Relaxed structures from a DFT study of interstitial O in amorphous In-Ga-Zn oxide (In:Ga:Zn = 2:1:2)

They can include metastable forms and reference structures, such as a clean host or a free molecule. Learned potentials proposed many of the starting structures, and made any amorphous part.

A periodic cell (Ga14In28O92Zn28), relaxed in r2SCAN:
162
Lattice="12.7228 0 0 0 12.7228 0 0 0 12.7228" pbc="T T T"
Zn 5.894 5.712 0.008
Ga 1.969 12.635 0.101
O 4.958 9.024 0.155
Ga 4.602 10.884 0.224
Zn 0.948 6.79 0.336
In 8.129 3.711 0.396
O 2.824 11.027 0.413
O 12.458 2.625 0.519
Zn 9.094 0.904 0.574
O 5.536 1.102 0.559
O 3.325 3.76 0.577
In 8.563 6.979 0.609
O 7.777 9.158 0.577
Ga 1.59 2.792 0.696
Zn 1.318 9.73 0.72
O 7.958 12.073 0.848
O 12.425 8.177 1.139
Ga 11.437 12.213 1.087
O 9.376 5.106 1.233
O 6.254 4.227 1.278
O 10.526 10.542 1.298
O 0.491 11.905 1.258
O 2.321 1.22 1.371
O 6.556 6.837 1.481
Ga 8.664 10.533 1.462
In 4.831 2.751 1.626
O 7.984 2.082 1.841
O 2.288 6.796 1.755
O 10.513 0.793 2.035
Zn 2.959 5.077 2.014
In 5.941 8.8 2.03
O 5.309 11.025 1.982
In 6.472 0.191 2.145
Zn 11.666 2.443 2.236
O 1.478 3.832 2.371
O 9.647 7.604 2.405
Ga 11.488 7.87 2.672
O 1.789 9.593 2.707
Zn 1.219 0.149 2.813
Zn 3.586 10.717 3.041
Ga 2.588 7.97 3.086
In 9.888 5.383 3.196
O 5.066 1.601 3.333
In 6.257 5.738 3.311
O 8.633 10.327 3.311
O 4.31 4.875 3.376
O 11.786 6.232 3.437
O 4.242 8.765 3.428
In 8.957 1.903 3.648
O 10.566 3.392 3.604
O 0.232 1.693 3.661
O 6.807 8 3.79
Zn 10.52 10.829 3.807
Zn 8.673 8.365 3.946
O 12.161 11.826 3.85
O 2.646 12.111 3.931
O 7.443 0.304 3.984
Ga 1.357 3.128 4.021
O 11.673 9.141 3.993
Zn 0.671 10.363 4.092
O 8.059 5.211 4.167
Zn 3.55 0.994 4.513
O 2.145 7.11 4.706
Zn 0.302 6.18 4.879
Zn 6.224 1.643 5.005
Zn 3.477 5.552 5.027
In 11.936 0.666 5.203
O 9.948 1.042 5.224
O 0.464 4.288 5.199
O 5.899 10.572 5.19
In 7.809 11.377 5.163
O 2.526 2.487 5.292
Zn 11.344 3.563 5.439
O 5.289 6.304 5.399
In 5.52 8.464 5.372
O 7.751 2.69 5.478
O 9.446 7.626 5.533
O 9.705 10.632 5.678
O 4.898 0.65 5.99
Zn 8.332 4.507 5.984
In 11.102 8.77 6.003
O 0.93 10.087 6.004
O 12.621 7.344 6.415
In 1.901 8.346 6.48
O 10.165 4.511 6.579
In 4.541 11.28 6.572
Zn 8.799 1.591 6.724
O 3.895 9.095 6.708
O 12.286 2.268 6.818
O 2.76 5.138 6.835
In 1.404 3.447 7.024
Zn 8.303 7.28 6.976
O 11.805 12.329 6.971
O 7.958 12.537 7.072
In 5.554 5.266 7.176
O 6.692 8.426 7.213
In 1.022 11.566 7.518
O 2.974 12.241 7.476
O 5.211 3.309 7.576
O 7.583 5.562 7.552
In 9.933 11.402 7.634
In 4.058 1.466 7.75
O 10.853 9.511 7.901
Zn 12.647 6.662 8.223
O 9.884 1.951 8.297
Ga 11.657 1.123 8.363
O 0.041 4.733 8.372
O 1.779 7.516 8.445
O 5.526 10.935 8.447
In 10.739 3.899 8.467
Ga 2.876 5.996 8.487
O 4.622 6.515 8.532
O 2.414 2.423 8.602
In 4.997 8.582 8.625
Ga 6.999 12.203 8.713
O 0.571 0.427 8.92
Zn 7.706 9.096 8.88
O 5.728 0.908 8.987
O 9.019 7.583 8.964
O 8.338 10.855 9.029
Zn 6.261 2.943 9.143
O 0.661 10.385 9.147
O 10.72 12.414 9.36
O 7.993 3.613 9.459
Ga 10.47 8.677 9.466
In 8.211 5.675 9.772
O 11.965 7.587 9.863
Zn 4.185 11.101 9.923
O 11.884 2.596 9.968
O 2.398 5.102 9.961
O 10.274 5.193 10.032
Ga 1.728 1.325 10.072
Zn 8.847 2.011 10.107
O 3.564 9.247 10.055
O 3.212 0.074 10.178
O 6.465 8.414 10.166
In 1.395 8.849 10.228
O 7.795 0.339 10.399
In 0.577 4.164 10.397
In 12.336 11.652 10.523
Zn 9.314 11.784 10.672
O 10.279 9.995 10.766
O 5.391 2.943 10.903
Ga 11.227 6.302 11.113
In 5.747 0.84 11.242
In 3.734 4.108 11.22
O 1.884 2.815 11.354
O 5.574 11.313 11.442
O 0.83 0.372 11.472
O 3.575 0.484 11.569
O 4.408 6.035 11.708
Zn 3.858 7.847 11.734
Zn 6.592 9.465 11.698
Zn 11.416 1.884 11.778
O 7.687 5.613 11.815
O 0.201 10.071 11.806
O 12.706 5.557 11.87
O 9.344 2.365 11.992
O 10.146 7.448 12.024
O 1.967 8.098 12.052
O 10.822 12.641 12.069
In 11.163 9.218 12.5

A periodic cell (Ga14In28O92Zn28), relaxed in HSE06:
162
Lattice="12.7228 0 0 0 12.7228 0 0 0 12.7228" pbc="T T T"
Ga 1.966 12.626 0.104
O 4.945 9.021 0.162
Ga 4.598 10.882 0.232
Zn 0.936 6.805 0.338
In 8.154 3.709 0.401
O 12.464 2.64 0.523
O 2.827 11.03 0.468
Zn 9.094 0.907 0.597
O 5.572 1.071 0.552
O 3.337 3.728 0.593
In 8.566 6.98 0.604
O 7.761 9.152 0.592
Ga 1.593 2.785 0.713
Zn 1.277 9.761 0.738
O 7.967 12.069 0.871
Ga 11.429 12.192 1.049
O 12.409 8.191 1.143
O 6.271 4.189 1.19
O 9.375 5.115 1.224
O 0.477 11.877 1.248
O 10.515 10.528 1.261
O 2.29 1.204 1.372
O 6.566 6.825 1.499
Ga 8.663 10.521 1.468
In 4.88 2.728 1.578
O 2.278 6.78 1.76
O 8.008 2.093 1.859
O 10.533 0.768 2.013
Zn 2.986 5.066 2.018
In 5.926 8.785 2.024
O 5.319 11.017 1.98
In 6.48 0.17 2.152
Zn 11.657 2.42 2.235
O 1.501 3.825 2.381
O 9.639 7.603 2.401
Ga 11.474 7.881 2.673
O 1.771 9.575 2.725
Zn 1.194 0.137 2.81
Zn 3.557 10.714 3.004
Ga 2.586 7.961 3.082
In 9.889 5.382 3.174
O 5.08 1.61 3.305
O 8.642 10.331 3.314
O 4.344 4.95 3.381
In 6.267 5.801 3.361
O 4.237 8.761 3.413
O 11.762 6.253 3.454
O 10.553 3.403 3.586
O 0.219 1.694 3.672
In 8.942 1.93 3.669
O 6.784 8.013 3.798
Zn 10.523 10.835 3.824
Zn 8.66 8.368 3.935
O 12.172 11.824 3.87
O 2.646 12.119 3.907
O 7.45 0.302 3.984
Ga 1.347 3.123 4.023
O 11.654 9.139 4.011
Zn 0.669 10.353 4.122
O 8.069 5.225 4.157
Zn 3.556 0.996 4.49
O 2.145 7.121 4.713
Zn 0.301 6.178 4.881
Zn 6.222 1.644 4.992
Zn 3.493 5.585 5.042
In 11.944 0.66 5.208
O 9.98 1.105 5.221
O 0.46 4.284 5.198
O 5.913 10.576 5.224
In 7.807 11.389 5.172
O 2.518 2.484 5.282
Zn 11.34 3.547 5.425
O 5.305 6.323 5.44
In 5.516 8.481 5.388
O 7.754 2.692 5.472
O 9.405 7.647 5.545
O 9.693 10.659 5.682
O 4.891 0.655 5.982
Zn 8.348 4.513 5.978
In 11.072 8.739 6
O 0.987 10.101 6.02
O 12.618 7.359 6.41
In 1.906 8.348 6.482
O 10.177 4.491 6.585
In 4.549 11.285 6.587
Zn 8.817 1.6 6.729
O 3.898 9.097 6.712
O 12.298 2.267 6.827
O 2.752 5.134 6.836
In 1.412 3.44 7.014
Zn 8.279 7.289 7.003
O 11.825 12.331 6.969
O 7.967 12.554 7.068
In 5.564 5.272 7.2
O 6.669 8.427 7.227
In 1.038 11.569 7.53
O 2.984 12.241 7.473
O 5.202 3.323 7.577
O 7.586 5.551 7.554
In 9.948 11.394 7.63
In 4.064 1.471 7.736
O 10.836 9.496 7.882
Zn 12.653 6.665 8.217
O 9.902 1.965 8.313
Ga 11.668 1.119 8.36
O 0.068 4.735 8.375
O 1.785 7.513 8.438
O 5.54 10.949 8.442
In 10.792 3.891 8.452
Ga 2.869 5.983 8.485
O 4.61 6.511 8.534
O 2.413 2.399 8.578
In 4.979 8.57 8.627
Ga 7.009 12.217 8.704
O 0.574 0.421 8.928
Zn 7.683 9.113 8.89
O 5.712 0.903 8.985
O 8.996 7.586 8.976
O 8.347 10.864 9.003
O 0.657 10.388 9.147
Zn 6.22 2.943 9.163
O 10.735 12.4 9.342
O 7.946 3.613 9.495
Ga 10.457 8.674 9.452
In 8.234 5.655 9.765
O 11.944 7.584 9.845
Zn 4.201 11.104 9.912
O 11.909 2.606 9.971
O 2.414 5.08 9.956
O 10.285 5.186 9.999
O 3.554 9.258 10.036
Ga 1.735 1.325 10.071
Zn 8.837 2.025 10.112
O 3.21 0.069 10.217
O 6.433 8.445 10.163
In 1.405 8.863 10.219
O 7.786 0.341 10.386
In 0.595 4.165 10.4
In 12.347 11.661 10.518
Zn 9.323 11.784 10.648
O 10.253 9.972 10.759
O 5.338 2.909 10.907
Ga 11.224 6.297 11.091
In 5.737 0.826 11.237
In 3.726 4.108 11.245
O 1.889 2.811 11.353
O 0.839 0.362 11.47
O 5.564 11.31 11.453
O 3.57 0.446 11.579
O 4.397 6.022 11.739
Zn 6.575 9.465 11.71
Zn 11.425 1.894 11.782
O 7.711 5.649 11.797
O 12.707 5.563 11.844
Zn 3.838 7.833 11.754
O 0.185 10.072 11.792
O 9.343 2.365 12.001
O 10.162 7.432 12.036
O 1.949 8.099 12.029
O 10.83 12.639 12.04
In 11.159 9.208 12.476
Zn 5.924 5.714 12.713

A periodic cell (Ga14In28O92Zn28, charge -1, net moment 1 μB), relaxed in r2SCAN:
162
Lattice="12.7228 0 0 0 12.7228 0 0 0 12.7228" pbc="T T T"
Zn 8.813 0.829 0.026
Zn 6.001 5.718 0.039
O 12.625 2.863 0.321
Zn 0.93 6.776 0.284
O 4.934 9.026 0.288
Ga 4.55 10.891 0.271
In 8.259 3.755 0.386
O 7.798 9.148 0.443
O 2.764 11.036 0.411
Ga 1.651 12.48 0.365
O 5.359 0.986 0.503
Ga 1.734 2.727 0.619
O 3.399 3.693 0.609
In 8.578 7.062 0.556
Zn 1.316 9.637 0.738
O 7.897 12.005 0.779
O 12.48 8.172 1.112
O 9.414 5.219 1.202
O 10.487 10.385 1.168
Ga 11.227 12.208 1.187
O 6.38 4.237 1.309
O 2.214 1.143 1.442
Ga 8.677 10.519 1.435
O 6.596 6.891 1.508
O 0.298 11.843 1.487
O 8.039 1.958 1.607
In 4.989 2.745 1.579
O 2.515 6.859 1.571
O 10.922 1.335 1.662
Zn 2.982 5.061 1.979
O 5.306 11.078 1.988
In 6.511 0.206 2.087
Zn 11.998 2.948 2.125
In 6.149 8.912 2.144
O 1.409 3.889 2.331
O 9.639 7.69 2.402
Ga 11.475 7.99 2.629
O 1.874 9.562 2.723
O 10.01 12.295 2.743
Zn 1.206 0.151 3.038
Ga 2.699 7.935 3.053
O 7.967 10.104 3.105
Zn 3.719 10.706 3.139
In 9.352 1.614 3.209
In 9.857 5.501 3.185
O 5.152 1.64 3.329
In 6.279 5.753 3.342
O 10.622 3.537 3.354
O 4.315 4.913 3.353
O 11.775 6.358 3.424
O 4.327 8.749 3.43
O 0.256 1.802 3.695
O 7.541 0.456 3.941
O 6.812 7.82 3.91
O 11.716 9.289 3.923
Ga 1.389 3.216 4.026
Zn 8.654 8.402 3.971
Zn 10.85 11.108 3.965
O 2.834 12.118 4.052
O 8.074 5.123 4.171
Zn 0.849 10.289 4.174
O 12.599 11.94 4.272
Zn 3.634 1.12 4.554
O 2.144 7.048 4.614
Zn 0.277 6.138 4.853
In 7.747 11.356 4.914
Zn 6.318 1.711 4.998
Zn 3.501 5.486 5.057
O 5.805 10.6 5.09
O 10.098 1.627 5.182
O 2.625 2.66 5.244
O 0.364 4.254 5.203
Zn 11.161 3.558 5.265
In 12.045 0.887 5.368
In 5.513 8.44 5.4
O 5.276 6.237 5.479
O 9.5 7.691 5.522
O 9.68 10.713 5.469
In 11.22 8.787 5.937
Zn 8.325 4.533 6.024
O 4.918 0.741 6.079
O 7.364 2.856 6.074
O 0.806 9.901 6.085
In 4.315 11.338 6.327
O 12.623 7.266 6.415
O 10.185 4.56 6.54
In 1.92 8.198 6.477
O 3.837 9.085 6.599
Zn 8.772 1.714 6.686
O 2.656 5.241 6.835
O 8.024 12.529 6.812
O 12.332 2.297 6.992
In 1.41 3.491 7.04
Zn 8.325 7.397 6.97
O 11.74 12.381 7.004
O 6.7 8.542 7.201
In 5.611 5.246 7.259
O 2.803 12.26 7.324
In 0.914 11.479 7.538
In 9.878 11.473 7.521
O 7.615 5.684 7.582
O 10.678 9.552 7.764
In 4.1 1.43 7.938
O 4.929 3.483 8.007
Zn 12.679 6.635 8.25
O 5.373 11.044 8.207
O 9.889 1.954 8.287
Ga 6.872 12.143 8.258
In 10.816 3.88 8.389
O 0.092 4.726 8.434
Ga 11.691 1.132 8.493
Ga 2.921 5.983 8.536
O 4.625 6.613 8.504
O 1.792 7.49 8.491
O 2.33 2.384 8.566
In 4.914 8.711 8.582
O 6.094 0.958 8.908
Zn 7.689 9.176 8.902
O 0.591 0.323 9.032
O 8.996 7.682 8.977
O 8.207 11.019 8.953
O 0.39 10.288 9.121
Zn 6.354 2.987 9.172
O 8.056 3.68 9.43
Ga 10.508 8.736 9.375
O 10.666 12.415 9.355
In 8.27 5.73 9.732
O 3.399 9.589 9.733
O 11.957 7.63 9.812
Zn 4.053 11.348 9.788
O 10.322 5.228 9.914
O 3.676 0.488 10.027
O 11.898 2.548 9.99
O 2.468 5.043 9.995
Ga 1.925 1.191 10.081
Zn 8.902 2.08 10.077
O 6.362 8.566 10.108
In 1.458 8.927 10.193
In 0.659 4.039 10.417
In 12.284 11.673 10.554
Zn 9.223 11.767 10.573
O 10.25 10.021 10.685
O 7.957 0.523 10.909
O 5.514 2.888 10.989
Ga 11.273 6.294 11.023
In 5.761 0.77 11.157
In 3.841 4.043 11.192
O 2.053 2.709 11.344
O 5.426 11.34 11.436
O 1.033 0.225 11.48
Zn 6.48 9.466 11.718
O 0.041 5.563 11.776
O 7.729 5.668 11.774
O 4.429 5.949 11.838
O 0.233 10.106 11.823
Zn 11.391 1.916 11.87
O 9.497 2.55 11.923
O 10.211 7.411 11.99
O 1.969 8.122 12.019
O 10.848 12.644 12.097
Zn 3.751 7.598 12.412
In 11.192 9.189 12.385

A periodic cell (Ga14In28O92Zn28, charge -1, net moment 1 μB), relaxed in HSE06:
162
Lattice="12.7228 0 0 0 12.7228 0 0 0 12.7228" pbc="T T T"
Zn 8.811 0.837 0.044
Zn 6.023 5.722 0.02
Zn 0.909 6.787 0.284
O 4.922 9.023 0.298
Ga 4.546 10.888 0.278
O 12.621 2.846 0.352
In 8.27 3.746 0.412
Ga 1.653 12.48 0.361
O 5.387 0.969 0.493
O 7.781 9.14 0.455
O 2.765 11.037 0.451
Ga 1.722 2.734 0.638
O 3.407 3.665 0.62
In 8.579 7.065 0.551
Zn 1.296 9.646 0.745
O 7.908 12.007 0.801
O 12.46 8.178 1.12
O 10.467 10.384 1.145
O 6.384 4.205 1.241
O 9.401 5.225 1.197
Ga 11.224 12.18 1.158
O 2.201 1.141 1.433
Ga 8.662 10.506 1.439
In 5.015 2.72 1.542
O 6.603 6.883 1.521
O 0.29 11.846 1.47
O 8.035 1.962 1.635
O 2.506 6.857 1.579
O 10.852 1.283 1.65
Zn 3.016 5.058 1.979
O 5.308 11.074 1.987
In 6.51 0.191 2.088
Zn 11.969 2.899 2.145
In 6.134 8.906 2.144
O 1.45 3.892 2.34
O 9.634 7.684 2.398
Ga 11.463 7.989 2.639
O 1.855 9.552 2.735
O 10.029 12.301 2.743
Zn 1.196 0.156 3.025
Ga 2.695 7.937 3.057
O 7.969 10.102 3.112
Zn 3.689 10.71 3.109
In 9.324 1.596 3.234
In 9.853 5.489 3.167
O 5.158 1.648 3.306
O 10.583 3.525 3.351
O 4.338 4.984 3.365
In 6.28 5.796 3.367
O 11.747 6.362 3.444
O 4.317 8.76 3.426
O 0.231 1.811 3.687
O 7.531 0.429 3.936
O 6.784 7.845 3.914
O 11.702 9.279 3.943
Ga 1.377 3.214 4.021
Zn 8.64 8.382 3.962
Zn 10.855 11.111 3.981
O 2.822 12.133 4.018
O 8.075 5.173 4.166
Zn 0.842 10.294 4.192
O 12.598 11.949 4.269
Zn 3.64 1.113 4.544
O 2.14 7.069 4.627
Zn 0.272 6.142 4.861
In 7.753 11.35 4.92
Zn 6.315 1.702 4.993
Zn 3.511 5.535 5.072
O 5.824 10.601 5.129
O 10.122 1.606 5.173
O 2.596 2.635 5.234
O 0.364 4.256 5.198
Zn 11.162 3.55 5.254
In 12.058 0.881 5.372
In 5.508 8.457 5.414
O 5.283 6.263 5.514
O 9.467 7.707 5.538
O 9.675 10.723 5.479
In 11.187 8.766 5.938
O 7.42 2.837 6.01
Zn 8.329 4.535 6.014
O 4.914 0.74 6.077
O 0.844 9.922 6.098
O 12.619 7.29 6.412
In 4.342 11.335 6.358
O 10.19 4.539 6.541
In 1.917 8.219 6.484
O 3.84 9.082 6.61
Zn 8.8 1.708 6.686
O 2.656 5.226 6.839
O 8.046 12.526 6.817
O 12.349 2.289 6.983
In 1.424 3.476 7.027
Zn 8.301 7.395 6.991
O 11.759 12.38 7.004
O 6.677 8.532 7.217
In 5.609 5.269 7.281
O 2.816 12.246 7.317
In 0.93 11.488 7.548
In 9.898 11.469 7.52
O 7.611 5.669 7.59
O 10.689 9.55 7.759
In 4.117 1.432 7.934
O 4.968 3.471 7.946
Zn 12.681 6.638 8.242
O 5.399 11.051 8.212
O 9.907 1.969 8.3
Ga 6.896 12.149 8.26
In 10.846 3.881 8.376
O 0.107 4.725 8.428
Ga 11.702 1.136 8.492
O 2.351 2.378 8.545
Ga 2.906 5.974 8.533
O 4.609 6.605 8.522
O 1.793 7.491 8.483
In 4.903 8.693 8.589
O 6.106 0.952 8.913
Zn 7.672 9.187 8.907
O 8.226 11.023 8.946
O 0.601 0.338 9.03
O 8.983 7.688 8.983
O 0.42 10.304 9.133
Zn 6.328 2.991 9.189
O 10.69 12.407 9.343
Ga 10.498 8.736 9.369
O 8.023 3.686 9.472
In 8.286 5.721 9.729
O 3.399 9.592 9.718
O 11.939 7.625 9.796
Zn 4.079 11.347 9.78
O 10.328 5.228 9.888
O 3.689 0.49 10.007
O 11.914 2.562 9.987
O 2.477 5.029 9.991
Ga 1.945 1.199 10.072
Zn 8.901 2.1 10.093
O 6.342 8.59 10.106
In 1.473 8.937 10.191
In 0.667 4.048 10.411
In 12.307 11.681 10.551
Zn 9.245 11.78 10.563
O 10.24 10.007 10.683
O 7.963 0.529 10.922
O 5.458 2.867 10.977
Ga 11.268 6.295 11.008
In 5.764 0.766 11.15
In 3.821 4.045 11.221
O 2.037 2.715 11.343
O 5.412 11.344 11.448
O 1.078 0.197 11.459
Zn 6.459 9.456 11.728
O 0.035 5.565 11.757
O 7.741 5.716 11.757
O 0.218 10.104 11.82
Zn 11.401 1.94 11.862
O 9.498 2.558 11.945
O 4.409 5.933 11.883
O 10.227 7.405 12.003
O 1.954 8.125 12.011
O 10.875 12.647 12.075
Zn 3.726 7.586 12.447
In 11.186 9.188 12.374

A periodic cell (Ga14In28O92Zn28, charge -2), relaxed in r2SCAN:
162
Lattice="12.7228 0 0 0 12.7228 0 0 0 12.7228" pbc="T T T"
O 0.024 3.114 0.049
Zn 6.021 5.728 0.028
Zn 0.945 6.834 0.302
O 4.957 9.043 0.298
Ga 4.552 10.898 0.285
In 8.298 3.74 0.371
O 2.762 11.045 0.412
Ga 1.637 12.479 0.365
O 5.384 1.135 0.516
Ga 1.775 2.701 0.511
O 7.824 9.178 0.479
O 3.369 3.732 0.589
In 8.579 7.079 0.573
Zn 1.283 9.684 0.785
O 7.855 11.992 0.756
O 12.483 8.202 1.134
O 9.449 5.219 1.181
O 10.514 10.352 1.209
O 6.451 4.248 1.266
Ga 11.234 12.284 1.269
O 2.178 1.163 1.418
O 11.135 1.464 1.539
O 6.598 6.905 1.515
Ga 8.723 10.595 1.511
O 0.314 11.809 1.504
O 8.133 1.942 1.589
O 2.522 6.872 1.59
In 4.969 2.879 1.67
Zn 12.043 3.162 1.921
Zn 2.898 5.064 1.983
O 5.298 11.123 1.994
In 6.529 0.282 2.066
In 6.174 8.933 2.157
O 1.3 3.894 2.323
O 9.621 7.658 2.437
Ga 11.456 7.982 2.63
O 9.946 12.197 2.711
O 1.891 9.583 2.765
Zn 1.224 0.084 3.066
In 9.562 1.557 3.079
Ga 2.693 7.934 3.089
O 7.925 10.062 3.118
O 4.393 4.737 3.184
In 9.863 5.475 3.181
Zn 3.73 10.73 3.154
O 5.202 1.671 3.333
O 10.726 3.555 3.319
In 6.289 5.735 3.327
O 11.781 6.344 3.406
O 4.333 8.752 3.427
O 7.561 0.455 3.924
O 0.465 1.692 3.892
Ga 1.358 3.249 4.032
O 6.795 7.778 3.95
Zn 8.638 8.381 4.002
O 11.689 9.248 3.952
Zn 10.796 11.068 3.967
O 2.894 12.185 4.066
O 8.081 5.099 4.172
Zn 0.793 10.226 4.201
O 12.555 11.881 4.274
Zn 3.665 1.224 4.521
O 2.113 7.011 4.595
Zn 0.286 6.119 4.831
In 7.723 11.36 4.89
Zn 6.376 1.695 4.99
O 10.156 1.619 5.126
O 2.855 3.006 5.08
Zn 3.575 4.975 5.068
O 5.783 10.579 5.097
Zn 11.145 3.527 5.263
O 0.343 4.236 5.252
In 12.081 0.838 5.417
O 5.177 6.107 5.409
In 5.451 8.401 5.387
O 9.498 7.663 5.542
O 9.632 10.681 5.485
Zn 8.318 4.517 6.036
In 11.231 8.742 5.966
O 4.896 0.774 6.061
O 7.377 2.836 6.106
O 0.789 9.819 6.111
In 4.286 11.361 6.287
O 12.603 7.195 6.439
In 1.921 8.091 6.468
Zn 8.816 1.693 6.625
O 10.177 4.513 6.565
O 3.807 9.05 6.596
O 8.013 12.533 6.792
O 2.608 5.26 6.893
O 12.33 2.278 7.032
Zn 8.307 7.396 6.974
O 11.738 12.34 7.03
In 1.32 3.568 7.146
O 6.638 8.479 7.199
In 5.58 5.307 7.276
O 2.76 12.249 7.275
In 9.86 11.464 7.513
O 7.593 5.683 7.579
In 0.906 11.42 7.552
O 10.652 9.541 7.763
In 4.12 1.449 7.929
O 4.94 3.507 7.983
O 5.355 11.061 8.175
Ga 6.861 12.153 8.237
O 9.883 1.91 8.261
Zn 12.659 6.615 8.291
In 10.779 3.853 8.439
Ga 11.69 1.124 8.529
O 2.33 2.348 8.497
O 0.049 4.713 8.549
O 4.584 6.621 8.55
O 1.766 7.488 8.528
Ga 2.878 5.972 8.604
In 4.869 8.726 8.579
O 6.099 0.973 8.888
Zn 7.645 9.175 8.886
O 8.186 11.012 8.928
O 0.593 0.293 9.037
O 8.958 7.69 8.98
Zn 6.405 2.991 9.095
O 0.346 10.276 9.147
O 8.111 3.675 9.384
Ga 10.474 8.747 9.379
O 10.651 12.401 9.369
In 8.265 5.726 9.731
O 3.366 9.622 9.718
O 11.922 7.654 9.807
Zn 4.086 11.353 9.801
O 10.31 5.244 9.941
O 3.686 0.488 9.995
Ga 1.931 1.174 10.045
O 11.857 2.508 10.012
O 2.409 5.016 10.048
Zn 8.915 2.047 10.052
O 6.314 8.648 10.121
In 1.441 8.937 10.215
In 0.583 3.993 10.607
Zn 9.195 11.749 10.57
In 12.263 11.683 10.579
O 10.208 10.019 10.691
O 7.938 0.513 10.886
O 5.546 2.927 10.914
Ga 11.252 6.337 11.029
In 5.75 0.822 11.172
In 3.866 4.056 11.168
O 2.157 2.649 11.276
O 1.008 0.247 11.49
O 5.412 11.391 11.455
O 0.044 5.689 11.774
O 7.739 5.7 11.763
O 4.451 5.969 11.824
Zn 6.531 9.494 11.753
O 0.226 10.109 11.831
O 9.49 2.542 11.882
Zn 11.371 1.887 12.026
O 10.194 7.444 12.003
O 2.001 8.166 12.043
O 10.806 12.601 12.139
Zn 3.775 7.616 12.415
In 11.172 9.219 12.396
Zn 8.811 0.796 12.713

A periodic cell (Ga14In28O92Zn28, charge -2), relaxed in HSE06:
162
Lattice="12.7228 0 0 0 12.7228 0 0 0 12.7228" pbc="T T T"
Zn 6.05 5.734 0.005
O 0.028 3.114 0.061
Zn 0.922 6.848 0.301
O 4.947 9.042 0.312
Ga 4.543 10.895 0.293
In 8.325 3.717 0.411
O 2.757 11.046 0.418
Ga 1.626 12.47 0.354
O 5.421 1.147 0.514
Ga 1.774 2.696 0.509
O 7.807 9.17 0.489
O 3.372 3.705 0.604
In 8.58 7.087 0.566
Zn 1.254 9.701 0.795
O 7.852 11.99 0.769
O 12.468 8.211 1.144
O 6.468 4.22 1.194
O 9.438 5.227 1.172
O 10.492 10.352 1.185
Ga 11.225 12.271 1.258
O 2.153 1.154 1.403
O 11.142 1.447 1.548
O 6.604 6.897 1.531
Ga 8.708 10.586 1.514
O 0.302 11.801 1.486
O 8.16 1.934 1.614
O 2.51 6.869 1.607
In 4.997 2.881 1.659
Zn 12.058 3.139 1.938
Zn 2.919 5.058 1.989
O 5.29 11.125 1.993
In 6.531 0.274 2.066
In 6.163 8.926 2.161
O 1.312 3.895 2.336
O 9.618 7.651 2.432
Ga 11.447 7.981 2.64
O 9.947 12.184 2.702
O 1.879 9.594 2.768
Zn 1.205 0.098 3.052
In 9.584 1.533 3.08
Ga 2.678 7.949 3.094
O 7.913 10.052 3.12
Zn 3.704 10.736 3.133
O 4.442 4.731 3.164
In 9.866 5.468 3.159
O 5.221 1.674 3.314
O 10.72 3.557 3.313
In 6.293 5.76 3.344
O 11.759 6.35 3.427
O 4.323 8.759 3.428
O 7.552 0.421 3.918
O 0.457 1.703 3.904
Ga 1.363 3.248 4.039
O 6.763 7.786 3.961
Zn 8.619 8.356 3.992
O 11.673 9.242 3.967
Zn 10.788 11.069 3.976
O 2.874 12.199 4.03
O 8.091 5.138 4.157
Zn 0.777 10.232 4.212
O 12.542 11.891 4.263
Zn 3.688 1.197 4.499
O 2.065 7.086 4.605
Zn 0.29 6.129 4.84
In 7.721 11.35 4.894
Zn 6.388 1.675 4.987
O 2.877 2.988 5.042
O 10.182 1.605 5.111
Zn 3.656 4.86 5.095
O 5.794 10.572 5.136
Zn 11.161 3.524 5.252
O 0.361 4.239 5.259
In 12.094 0.833 5.423
O 5.18 6.079 5.423
In 5.432 8.408 5.394
O 9.62 10.693 5.49
O 9.47 7.687 5.557
Zn 8.327 4.519 6.019
In 11.207 8.729 5.966
O 4.897 0.764 6.064
O 7.423 2.825 6.057
O 0.801 9.844 6.121
In 4.314 11.356 6.326
O 12.59 7.217 6.444
In 1.907 8.123 6.472
Zn 8.846 1.692 6.621
O 10.186 4.492 6.562
O 3.809 9.039 6.61
O 8.032 12.536 6.798
O 2.618 5.221 6.899
O 12.341 2.274 7.031
Zn 8.29 7.401 6.992
O 11.748 12.343 7.029
In 1.312 3.569 7.164
O 6.604 8.455 7.21
In 5.592 5.333 7.3
O 2.766 12.23 7.262
In 9.874 11.463 7.508
O 7.6 5.674 7.584
In 0.913 11.43 7.559
O 10.665 9.548 7.757
In 4.135 1.455 7.924
O 4.976 3.498 7.909
O 5.383 11.066 8.184
Ga 6.881 12.166 8.237
O 9.894 1.931 8.276
Zn 12.659 6.624 8.288
In 10.801 3.858 8.43
Ga 11.696 1.132 8.534
O 2.345 2.339 8.475
O 0.055 4.718 8.549
O 1.771 7.487 8.517
Ga 2.865 5.958 8.594
O 4.571 6.606 8.569
In 4.852 8.703 8.586
O 6.102 0.97 8.891
Zn 7.621 9.19 8.885
O 8.201 11.018 8.918
O 0.597 0.305 9.032
O 8.944 7.706 8.98
Zn 6.377 2.996 9.104
O 0.376 10.291 9.157
O 8.071 3.689 9.429
Ga 10.464 8.754 9.37
O 10.671 12.399 9.361
In 8.279 5.729 9.727
O 3.366 9.625 9.704
O 11.903 7.655 9.794
Zn 4.115 11.35 9.801
O 10.313 5.252 9.915
O 3.689 0.487 9.976
Ga 1.944 1.177 10.033
O 11.868 2.525 10.011
O 2.409 5.005 10.043
Zn 8.908 2.073 10.066
O 6.291 8.676 10.116
In 1.457 8.946 10.214
In 0.583 3.998 10.61
In 12.276 11.686 10.571
Zn 9.211 11.763 10.556
O 10.202 10.012 10.686
O 7.936 0.523 10.891
O 5.48 2.91 10.889
Ga 11.247 6.342 11.015
In 5.746 0.827 11.172
In 3.844 4.065 11.196
O 2.142 2.654 11.272
O 1.023 0.232 11.471
O 5.396 11.405 11.471
O 7.746 5.781 11.737
O 0.032 5.686 11.761
Zn 6.508 9.481 11.765
O 0.211 10.109 11.823
O 9.49 2.548 11.899
O 4.43 5.953 11.874
Zn 11.372 1.895 12.034
O 10.214 7.442 12.02
O 1.986 8.162 12.032
O 10.806 12.607 12.132
In 11.165 9.224 12.386
Zn 3.75 7.605 12.452
Zn 8.806 0.79 12.716
